Relaxed surfaces of Gd4MgRu (F-43m)

Miller indices refer to the conventional cell with roughly a = 13.9 Å. A slab's termination, or an adsorbate's site, needn't be the most stable one. Unless it was free, the lattice is the bulk crystal's, which may come from another functional.

A (100) slab with Gd6 beyond the crystal's formula (Gd38Mg8Ru8, net moment 296 μB), relaxed in r2SCAN:
54
Lattice="9.8006 0 0 0 9.8006 0 0 0 30.7912" pbc="T T F"
Gd 0 0 8.038
Gd 1.832 3.052 8.568
Gd 7.969 3.052 8.568
Gd 1.832 6.748 8.568
Gd 7.969 6.748 8.568
Mg 4.9 1.537 9.506
Gd 4.9 4.9 9.478
Mg 4.9 8.263 9.506
Ru 0 2.071 10.226
Ru 0 7.73 10.226
Gd 1.98 0 10.702
Gd 7.821 0 10.702
Gd 0 4.9 11.055
Gd 3.082 3.052 11.925
Gd 6.718 3.052 11.925
Gd 3.082 6.749 11.925
Gd 6.718 6.749 11.925
Gd 4.9 0 12.834
Gd 0 1.843 13.189
Gd 0 7.958 13.189
Ru 2.185 0 13.522
Ru 7.616 0 13.522
Mg 1.537 4.9 14.293
Mg 8.264 4.9 14.293
Gd 4.9 4.9 14.653
Gd 3.031 1.87 15.396
Gd 6.77 1.87 15.396
Gd 3.031 7.931 15.396
Gd 6.77 7.931 15.396
Gd 0 0 16.139
Mg 0 3.364 16.498
Mg 0 6.437 16.498
Ru 4.9 2.716 17.269
Ru 4.9 7.085 17.269
Gd 3.058 4.9 17.602
Gd 6.743 4.9 17.602
Gd 4.9 0 17.957
Gd 1.848 1.818 18.866
Gd 7.952 1.818 18.866
Gd 1.848 7.983 18.866
Gd 7.952 7.983 18.866
Gd 0 4.9 19.736
Gd 4.9 2.92 20.09
Gd 4.9 6.88 20.09
Ru 2.829 4.9 20.566
Ru 6.971 4.9 20.566
Gd 0 0 21.313
Mg 3.363 0 21.285
Mg 6.438 0 21.285
Gd 1.848 3.068 22.223
Gd 7.953 3.068 22.223
Gd 1.848 6.732 22.223
Gd 7.953 6.732 22.223
Gd 4.9 4.9 22.753

A (100) slab with Gd10 beyond the crystal's formula (Gd74Mg16Ru16, net moment 579.2 μB), relaxed in r2SCAN:
106
Lattice="13.8602 0 0 0 13.8602 0 0 0 30.7912" pbc="T T F"
Gd 0 0 8.03
Gd 3.469 0.839 8.572
Gd 0.836 3.47 8.569
Gd 6.046 3.454 8.641
Gd 3.445 6.056 8.631
Gd 10.415 7.804 8.631
Gd 7.815 10.406 8.641
Gd 13.024 10.391 8.569
Gd 10.391 13.021 8.572
Gd 6.93 0 9.42
Mg 9.291 2.409 9.504
Mg 11.455 4.568 9.512
Gd 0 6.93 9.473
Mg 2.406 9.292 9.512
Mg 4.57 11.452 9.504
Ru 1.428 1.435 10.19
Ru 12.432 12.426 10.19
Ru 5.257 5.284 10.451
Ru 8.603 8.576 10.451
Gd 8.176 5.665 10.559
Gd 5.684 8.195 10.559
Gd 12.447 1.403 10.705
Gd 1.413 12.457 10.705
Gd 3.41 3.394 11.103
Gd 10.451 10.466 11.103
Gd 9.51 0.066 11.917
Gd 6.951 2.736 11.911
Gd 13.813 4.299 11.919
Gd 2.796 6.937 11.914
Gd 11.064 6.923 11.914
Gd 0.047 9.562 11.919
Gd 6.91 11.124 11.911
Gd 4.35 13.794 11.917
Gd 10.391 3.462 12.771
Gd 3.469 10.398 12.771
Gd 1.315 1.297 13.176
Gd 12.545 12.563 13.176
Gd 5.668 5.64 13.309
Gd 8.192 8.22 13.309
Ru 8.532 5.374 13.371
Ru 5.328 8.486 13.371
Ru 12.34 1.542 13.553
Ru 1.52 12.318 13.553
Mg 4.566 2.358 14.299
Mg 2.365 4.553 14.29
Mg 11.496 9.307 14.29
Mg 9.294 11.502 14.299
Gd 0 6.93 14.499
Gd 6.93 0 14.731
Gd 10.395 0.826 15.396
Gd 7.766 3.495 15.403
Gd 13.024 3.495 15.389
Gd 10.395 6.092 15.396
Gd 3.465 7.768 15.396
Gd 0.836 10.365 15.389
Gd 6.094 10.365 15.403
Gd 3.465 13.034 15.396
Gd 0 0 16.06
Gd 6.93 6.93 16.292
Mg 2.364 2.358 16.492
Mg 4.565 4.553 16.502
Mg 9.295 9.307 16.502
Mg 11.496 11.502 16.492
Ru 8.45 1.542 17.238
Ru 5.41 12.318 17.238
Ru 12.259 5.374 17.421
Ru 1.602 8.486 17.421
Gd 1.262 5.64 17.482
Gd 12.598 8.22 17.482
Gd 5.615 1.297 17.615
Gd 8.245 12.563 17.615
Gd 10.399 3.462 18.02
Gd 3.461 10.398 18.02
Gd 11.28 0.066 18.874
Gd 13.84 2.736 18.881
Gd 6.977 4.299 18.872
Gd 4.134 6.937 18.877
Gd 9.726 6.923 18.877
Gd 6.883 9.562 18.872
Gd 0.02 11.124 18.881
Gd 2.58 13.794 18.874
Gd 3.521 3.394 19.688
Gd 10.34 10.466 19.688
Gd 8.343 1.403 20.086
Gd 5.517 12.457 20.086
Gd 12.614 5.665 20.232
Gd 1.246 8.195 20.232
Ru 1.673 5.284 20.34
Ru 12.187 8.576 20.34
Ru 5.502 1.435 20.601
Ru 8.358 12.426 20.601
Mg 11.5 2.409 21.288
Mg 9.336 4.568 21.279
Gd 6.93 6.93 21.318
Mg 4.525 9.292 21.279
Mg 2.36 11.452 21.288
Gd 0 0 21.371
Gd 3.461 0.839 22.219
Gd 0.885 3.454 22.151
Gd 6.094 3.47 22.222
Gd 3.485 6.056 22.161
Gd 10.375 7.804 22.161
Gd 7.767 10.391 22.222
Gd 12.976 10.406 22.151
Gd 10.399 13.021 22.219
Gd 6.93 0 22.761

A (100) slab with Gd12Mg4 beyond the crystal's formula (Gd76Mg20Ru16, net moment 586.1 μB), relaxed in r2SCAN:
112
Lattice="13.8602 0 0 0 13.8602 0 0 0 31.4344" pbc="T T F"
Mg 11.52 2.34 7.831
Mg 9.27 4.59 7.831
Gd 6.881 6.979 8.312
Gd 0.049 13.811 8.312
Gd 3.493 0.867 8.91
Gd 0.848 3.413 8.859
Gd 6.082 3.517 8.859
Gd 3.437 6.063 8.91
Gd 10.343 7.778 8.859
Gd 7.797 10.423 8.91
Gd 12.993 10.367 8.91
Gd 10.447 13.012 8.859
Gd 6.931 0.001 9.788
Gd -0.001 6.929 9.788
Mg 2.374 9.304 9.823
Mg 4.556 11.486 9.823
Mg 9.276 2.346 9.898
Mg 11.514 4.584 9.898
Ru 1.503 1.457 10.55
Ru 5.427 5.473 10.55
Ru 8.387 8.434 10.55
Ru 12.404 12.357 10.55
Gd 12.499 1.361 11.005
Gd 8.291 5.569 11.005
Gd 5.527 8.333 11.016
Gd 1.403 12.457 11.016
Gd 3.465 3.465 11.384
Gd 10.395 10.395 11.384
Gd 6.928 2.603 12.262
Gd 0.002 4.328 12.262
Gd 2.585 6.949 12.251
Gd 11.258 6.932 12.262
Gd 0.019 9.515 12.251
Gd 6.911 11.275 12.251
Gd 4.345 13.841 12.251
Gd 9.533 13.858 12.262
Gd 10.395 3.465 13.124
Gd 3.465 10.395 13.156
Gd 1.304 1.293 13.52
Gd 5.626 5.637 13.52
Gd 8.223 8.234 13.52
Gd 12.567 12.556 13.52
Ru 12.313 1.547 13.827
Ru 8.477 5.383 13.827
Ru 5.377 8.484 13.831
Ru 1.554 12.307 13.831
Mg 4.553 2.373 14.619
Mg 2.378 4.557 14.619
Mg 11.487 9.308 14.619
Mg 9.304 11.483 14.619
Gd 6.933 0.002 14.953
Gd 13.858 6.928 14.953
Gd 10.395 0.83 15.717
Gd 7.761 3.465 15.717
Gd 13.03 3.465 15.717
Gd 10.395 6.1 15.717
Gd 3.465 7.756 15.717
Gd 0.826 10.395 15.717
Gd 6.104 10.395 15.717
Gd 3.465 13.035 15.717
Gd 13.858 0.002 16.482
Gd 6.933 6.928 16.482
Mg 2.378 2.373 16.815
Mg 4.553 4.557 16.815
Mg 9.304 9.308 16.815
Mg 11.487 11.483 16.815
Ru 8.477 1.547 17.607
Ru 12.313 5.383 17.607
Ru 1.554 8.484 17.603
Ru 5.377 12.307 17.603
Gd 5.626 1.293 17.914
Gd 1.304 5.637 17.914
Gd 12.567 8.234 17.914
Gd 8.223 12.556 17.914
Gd 10.395 3.465 18.311
Gd 3.465 10.395 18.278
Gd 0.002 2.603 19.172
Gd 6.928 4.328 19.172
Gd 4.345 6.949 19.183
Gd 9.533 6.932 19.172
Gd 6.911 9.515 19.183
Gd 0.019 11.275 19.183
Gd 2.585 13.841 19.183
Gd 11.258 13.858 19.172
Gd 3.465 3.465 20.051
Gd 10.395 10.395 20.051
Gd 8.291 1.361 20.43
Gd 12.499 5.569 20.43
Gd 1.403 8.333 20.418
Gd 5.527 12.457 20.418
Ru 5.427 1.457 20.884
Ru 1.503 5.473 20.884
Ru 12.404 8.434 20.884
Ru 8.387 12.357 20.884
Mg 11.514 2.346 21.537
Mg 9.276 4.584 21.537
Gd -0.001 0.001 21.647
Gd 6.931 6.929 21.647
Mg 4.556 9.304 21.611
Mg 2.374 11.486 21.611
Gd 3.437 0.867 22.524
Gd 3.493 6.063 22.524
Gd 7.797 10.367 22.524
Gd 12.993 10.423 22.524
Gd 6.082 3.413 22.575
Gd 0.848 3.517 22.575
Gd 10.447 7.778 22.575
Gd 10.343 13.012 22.575
Gd 0.049 6.979 23.123
Gd 6.881 13.811 23.123
Mg 9.27 2.34 23.603
Mg 11.52 4.59 23.603

A (100) slab with Gd6Mg4 beyond the crystal's formula (Gd38Mg12Ru8, net moment 296.4 μB), relaxed in r2SCAN:
58
Lattice="9.8006 0 0 0 9.8006 0 0 0 31.4344" pbc="T T F"
Mg 3.326 0 7.8
Mg 6.474 0 7.8
Gd 0 0 8.258
Gd 1.844 3.024 8.854
Gd 7.957 3.024 8.854
Gd 1.844 6.777 8.854
Gd 7.957 6.777 8.854
Gd 4.9 4.9 9.72
Mg 4.9 1.572 9.903
Mg 4.9 8.228 9.903
Ru 0 2.13 10.57
Ru 0 7.67 10.57
Gd 1.924 0 10.996
Gd 7.877 0 10.996
Gd 0 4.9 11.371
Gd 3.027 3.028 12.242
Gd 6.774 3.028 12.242
Gd 3.027 6.772 12.242
Gd 6.774 6.772 12.242
Gd 4.9 0 13.125
Gd 0 1.844 13.531
Gd 0 7.956 13.531
Ru 2.19 0 13.828
Ru 7.61 0 13.828
Mg 1.55 4.9 14.609
Mg 8.251 4.9 14.609
Gd 4.9 4.9 14.993
Gd 3.027 1.873 15.717
Gd 6.774 1.873 15.717
Gd 3.027 7.927 15.717
Gd 6.774 7.927 15.717
Gd 0 0 16.441
Mg 0 3.351 16.825
Mg 0 6.45 16.825
Ru 4.9 2.71 17.606
Ru 4.9 7.091 17.606
Gd 3.056 4.9 17.904
Gd 6.745 4.9 17.904
Gd 4.9 0 18.31
Gd 1.872 1.874 19.193
Gd 7.929 1.874 19.193
Gd 1.872 7.927 19.193
Gd 7.929 7.927 19.193
Gd 0 4.9 20.063
Gd 4.9 2.976 20.438
Gd 4.9 6.824 20.438
Ru 2.77 4.9 20.864
Ru 7.031 4.9 20.864
Mg 3.328 0 21.531
Mg 6.473 0 21.531
Gd 0 0 21.714
Gd 1.876 3.057 22.581
Gd 7.924 3.057 22.581
Gd 1.876 6.744 22.581
Gd 7.924 6.744 22.581
Gd 4.9 4.9 23.176
Mg 4.9 1.574 23.634
Mg 4.9 8.227 23.634

A (100) slab with Gd12Mg2 beyond the crystal's formula (Gd76Mg18Ru16, net moment 594.8 μB), relaxed in r2SCAN:
110
Lattice="13.8602 0 0 0 13.8602 0 0 0 31.4344" pbc="T T F"
Mg 9.203 4.649 7.856
Gd 6.843 7.006 8.297
Gd 13.847 0.001 8.352
Gd 6.047 3.492 8.826
Gd 10.359 7.801 8.83
Gd 3.449 0.86 8.881
Gd 0.846 3.455 8.896
Gd 3.423 6.064 8.903
Gd 7.784 10.427 8.904
Gd 12.99 10.401 8.881
Gd 10.395 13.001 8.891
Gd 6.913 0.016 9.755
Gd 13.831 6.934 9.763
Mg 2.369 9.298 9.827
Mg 4.55 11.48 9.827
Mg 9.316 2.331 9.859
Mg 11.517 4.532 9.864
Ru 1.452 1.452 10.539
Ru 5.439 5.483 10.516
Ru 8.361 8.408 10.514
Ru 12.392 12.395 10.541
Gd 12.463 1.387 11.045
Gd 8.305 5.545 10.957
Gd 5.513 8.334 11.018
Gd 1.392 12.455 11.01
Gd 3.464 3.459 11.367
Gd 10.39 10.381 11.366
Gd 6.955 2.641 12.226
Gd 11.209 6.888 12.239
Gd 2.603 6.954 12.235
Gd 0.027 9.544 12.234
Gd 6.892 11.24 12.236
Gd 4.296 13.82 12.235
Gd 9.543 0.01 12.25
Gd 13.834 4.309 12.262
Gd 10.399 3.446 13.143
Gd 3.463 10.385 13.149
Gd 1.317 1.306 13.505
Gd 5.616 5.62 13.482
Gd 8.233 8.234 13.485
Gd 12.548 12.532 13.502
Ru 8.48 5.382 13.8
Ru 1.55 12.309 13.837
Ru 12.341 1.519 13.872
Ru 5.396 8.462 13.855
Mg 4.561 2.366 14.598
Mg 2.373 4.554 14.61
Mg 11.487 9.284 14.603
Mg 9.298 11.471 14.605
Gd 6.942 -0.001 15.052
Gd 0.003 6.92 15.062
Gd 10.395 0.795 15.717
Gd 7.74 3.461 15.691
Gd 13.05 3.461 15.743
Gd 10.395 6.105 15.717
Gd 3.465 7.729 15.717
Gd 0.806 10.391 15.712
Gd 6.124 10.391 15.722
Gd 3.465 13.047 15.717
Gd 13.848 -0.001 16.382
Gd 6.927 6.92 16.372
Mg 2.369 2.366 16.837
Mg 4.557 4.554 16.825
Mg 9.304 9.284 16.831
Mg 11.492 11.471 16.83
Ru 8.449 1.519 17.562
Ru 12.31 5.382 17.635
Ru 1.534 8.462 17.58
Ru 5.38 12.309 17.597
Gd 5.613 1.306 17.929
Gd 12.557 8.234 17.949
Gd 8.243 12.532 17.932
Gd 1.314 5.62 17.952
Gd 10.391 3.446 18.291
Gd 3.467 10.385 18.286
Gd 11.248 0.01 19.184
Gd 13.835 2.641 19.209
Gd 6.956 4.309 19.172
Gd 9.581 6.888 19.196
Gd 4.327 6.954 19.2
Gd 6.903 9.544 19.2
Gd 0.038 11.24 19.198
Gd 2.634 13.82 19.199
Gd 3.466 3.459 20.068
Gd 10.4 10.381 20.068
Gd 8.327 1.387 20.39
Gd 1.417 8.334 20.416
Gd 5.538 12.455 20.425
Gd 12.485 5.545 20.478
Ru 5.478 1.452 20.896
Ru 1.491 5.483 20.918
Ru 12.429 8.408 20.92
Ru 8.398 12.395 20.893
Mg 11.474 2.331 21.575
Mg 9.273 4.532 21.571
Mg 4.561 9.298 21.608
Mg 2.38 11.48 21.607
Gd 0.017 0.016 21.679
Gd 6.959 6.934 21.671
Gd 6.084 3.455 22.539
Gd 3.507 6.064 22.531
Gd 13.006 10.427 22.531
Gd 10.395 13.001 22.543
Gd 3.481 0.86 22.554
Gd 0.883 3.492 22.609
Gd 10.431 7.801 22.605
Gd 7.801 10.401 22.554
Gd 6.943 0.001 23.082
Gd 0.087 7.006 23.138
Mg 11.587 4.649 23.578

A (100) slab with Gd10Mg10 beyond the crystal's formula (Gd74Mg26Ru16, net moment 574.2 μB), relaxed in r2SCAN:
116
Lattice="13.8602 0 0 0 13.8602 0 0 0 31.4344" pbc="T T F"
Mg 9.299 4.559 7.803
Mg 4.561 9.301 7.803
Mg 11.581 2.279 7.861
Mg 2.279 11.581 7.861
Gd 6.93 6.93 8.252
Mg 0 0 8.379
Gd 3.443 0.832 8.891
Gd 0.833 3.441 8.893
Gd 6.103 3.486 8.855
Gd 3.486 6.103 8.858
Gd 10.375 7.757 8.858
Gd 7.758 10.375 8.855
Gd 13.027 10.419 8.893
Gd 10.418 13.028 8.891
Gd 6.93 0 9.734
Gd 0 6.93 9.723
Mg 9.294 2.343 9.899
Mg 11.517 4.567 9.899
Mg 2.343 9.294 9.899
Mg 4.566 11.517 9.899
Ru 1.557 1.553 10.634
Ru 5.428 5.424 10.568
Ru 8.433 8.436 10.568
Ru 12.303 12.307 10.634
Gd 12.539 1.327 10.958
Gd 8.292 5.573 10.995
Gd 5.568 8.288 10.995
Gd 1.321 12.534 10.958
Gd 3.474 3.478 11.384
Gd 10.386 10.382 11.384
Gd 9.636 0.015 12.242
Gd 6.934 2.644 12.237
Gd 13.844 4.238 12.243
Gd 2.632 6.936 12.238
Gd 11.228 6.924 12.238
Gd 0.016 9.622 12.243
Gd 6.926 11.216 12.237
Gd 4.224 13.845 12.242
Gd 10.387 3.475 13.104
Gd 3.473 10.386 13.104
Gd 5.623 5.627 13.531
Gd 8.237 8.233 13.531
Gd 1.293 1.297 13.563
Gd 12.568 12.564 13.563
Ru 12.294 1.561 13.789
Ru 8.472 5.384 13.837
Ru 5.388 8.477 13.837
Ru 1.566 12.299 13.789
Mg 4.563 2.366 14.613
Mg 2.366 4.564 14.616
Mg 11.494 9.297 14.616
Mg 9.297 11.494 14.613
Gd 6.93 0 14.938
Gd 0 6.93 15
Gd 10.395 0.829 15.717
Gd 7.754 3.457 15.71
Gd 13.036 3.457 15.725
Gd 10.395 6.11 15.717
Gd 3.465 7.75 15.717
Gd 0.824 10.403 15.725
Gd 6.106 10.403 15.71
Gd 3.465 13.031 15.717
Gd 6.93 6.93 16.434
Gd 0 0 16.497
Mg 2.367 2.366 16.821
Mg 4.564 4.564 16.819
Mg 9.296 9.297 16.819
Mg 11.493 11.494 16.821
Ru 8.497 1.561 17.645
Ru 12.318 5.384 17.597
Ru 1.542 8.477 17.597
Ru 5.364 12.299 17.645
Gd 5.638 1.297 17.871
Gd 1.307 5.627 17.904
Gd 12.553 8.233 17.904
Gd 8.223 12.564 17.871
Gd 10.403 3.475 18.331
Gd 3.457 10.386 18.331
Gd 11.154 0.015 19.193
Gd 13.856 2.644 19.198
Gd 6.946 4.238 19.191
Gd 4.298 6.936 19.196
Gd 9.562 6.924 19.196
Gd 6.914 9.622 19.191
Gd 0.004 11.216 19.198
Gd 2.706 13.845 19.193
Gd 3.456 3.478 20.05
Gd 10.404 10.382 20.05
Gd 12.499 5.573 20.439
Gd 1.362 8.288 20.439
Gd 8.251 1.327 20.477
Gd 5.609 12.534 20.477
Ru 5.373 1.553 20.8
Ru 8.487 12.307 20.8
Ru 1.502 5.424 20.867
Ru 12.358 8.436 20.867
Mg 11.496 2.343 21.535
Mg 9.273 4.567 21.536
Mg 4.587 9.294 21.536
Mg 2.364 11.517 21.535
Gd 0 0 21.7
Gd 6.93 6.93 21.711
Gd 3.488 0.832 22.543
Gd 6.097 3.441 22.541
Gd 7.763 10.419 22.541
Gd 10.373 13.028 22.543
Gd 0.827 3.486 22.58
Gd 3.445 6.103 22.577
Gd 10.416 7.757 22.577
Gd 13.033 10.375 22.58
Mg 6.93 0 23.055
Gd 0 6.93 23.182
Mg 9.209 2.279 23.573
Mg 11.491 4.559 23.631
Mg 2.369 9.301 23.631
Mg 4.651 11.581 23.573
